Relaxed structures from a DFT study of a free-standing 0.88 nm thick (111) film of Rh (Fm-3m); 4 atomic layers

They can include metastable forms, forms that only their symmetry keeps from distorting, and reference structures, such as a clean host or a free molecule. Many lattices were held, and may come from another functional.

A film (4 Rh atoms), relaxed in PBEsol:
4
Lattice="2.6902 0 0 1.3451 2.3298 0 0 0 21.6" pbc="T T F"
Rh 0 0 7.591
Rh 2.69 1.553 9.731
Rh 1.345 0.777 11.869
Rh 0 0 14.009

A film (4 Rh atoms), relaxed in r2SCAN:
4
Lattice="2.6902 0 0 1.3451 2.3298 0 0 0 21.6" pbc="T T F"
Rh 0 0 7.557
Rh 2.69 1.553 9.722
Rh 1.345 0.777 11.878
Rh 0 0 14.043

A film (4 Rh atoms, net moment 0.7 μB), relaxed in r2SCAN:
4
Lattice="2.6902 0 0 1.3451 2.3298 0 0 0 21.6" pbc="T T F"
Rh 0 0 7.558
Rh 2.69 1.553 9.72
Rh 1.345 0.777 11.88
Rh 0 0 14.042
